Relaxed surfaces of Zr2AlGe (Amm2)

Miller indices refer to the conventional cell with roughly a = 3.9 Å, b = 3.9 Å, c = 10.2 Å. A slab's termination, or an adsorbate's site, needn't be the most stable one. Unless it was free, the lattice is the bulk crystal's, which may come from another functional.

A (001) slab (2 Al, 2 Ge and 4 Zr atoms), relaxed in r2SCAN with the first 4 atoms held:
8
Lattice="3.8669 0 0 0 3.8737 0 0 0 23.1041" pbc="T T F"
Zr 0 1.937 6.475
Al 1.933 0 6.788
Ge 1.933 1.937 8.555
Zr 0 0 9.226
Zr 1.933 1.937 11.441
Al 0 0 12.009
Ge 0 1.937 13.835
Zr 1.933 0 14.133

A (001) slab with H added as an adsorbate (8 Al, 8 Ge, 1 H and 16 Zr atoms), relaxed in r2SCAN with the first 16 atoms held:
33
Lattice="0 7.7474 0 -7.7339 -3.8737 0 0 0 23.1041" pbc="T T F"
Zr -5.8 0 6.478
Zr -1.933 0 6.478
Zr -5.8 3.874 6.478
Zr -1.933 3.874 6.478
Ge -3.867 -1.937 6.771
Ge -3.867 1.937 6.771
Ge 0 1.937 6.771
Ge 0 5.811 6.771
Al -3.867 0 8.576
Al 0 0 8.576
Al -3.867 3.874 8.576
Al 0 3.874 8.576
Zr -5.8 -1.937 9.226
Zr -5.8 1.937 9.226
Zr -1.933 1.937 9.226
Zr -1.933 5.811 9.226
Zr -7.709 0.006 11.418
Zr -3.892 -0.006 11.418
Zr -7.709 3.868 11.418
Zr -3.892 3.879 11.418
Ge -1.933 1.937 12.02
Ge -1.933 5.809 11.989
Ge -5.818 -1.937 12.07
Ge -5.783 1.937 12.07
Al -1.933 -0.06 13.745
Al -1.933 3.932 13.752
Al -5.801 -0.001 13.899
Al -5.8 3.873 13.899
Zr -3.857 5.81 14.124
Zr -0.009 5.81 14.124
Zr -3.779 1.935 14.184
Zr -0.087 1.935 14.184
H -1.933 1.962 15.127

A (001) slab with H added as an adsorbate (8 Al, 8 Ge, 1 H and 16 Zr atoms), relaxed in r2SCAN with the first 16 atoms held:
33
Lattice="0 7.7474 0 -7.7339 -3.8737 0 0 0 23.1041" pbc="T T F"
Zr -3.867 -1.937 6.475
Zr -3.867 1.937 6.475
Zr 0 1.937 6.475
Zr 0 5.811 6.475
Al -5.8 0 6.788
Al -1.933 0 6.788
Al -5.8 3.874 6.788
Al -1.933 3.874 6.788
Ge -5.8 -1.937 8.555
Ge -5.8 1.937 8.555
Ge -1.933 1.937 8.555
Ge -1.933 5.811 8.555
Zr -3.867 0 9.226
Zr 0 0 9.226
Zr -3.867 3.874 9.226
Zr 0 3.874 9.226
Zr -5.809 -1.917 11.417
Zr -5.809 1.917 11.417
Zr -1.942 1.937 11.451
Zr -1.942 5.81 11.451
Al -3.876 0 12.001
Al -7.713 3.874 12.023
Al -3.905 3.874 12.022
Al -0.008 3.874 11.999
Ge -3.883 -1.941 13.779
Ge -3.883 1.941 13.779
Ge -0.001 1.934 13.776
Ge -0.001 5.814 13.776
Zr -5.81 0 14.136
Zr -1.947 0 14.144
Zr -1.935 3.874 14.142
Zr -5.81 3.874 14.373
H -5.882 3.874 16.284
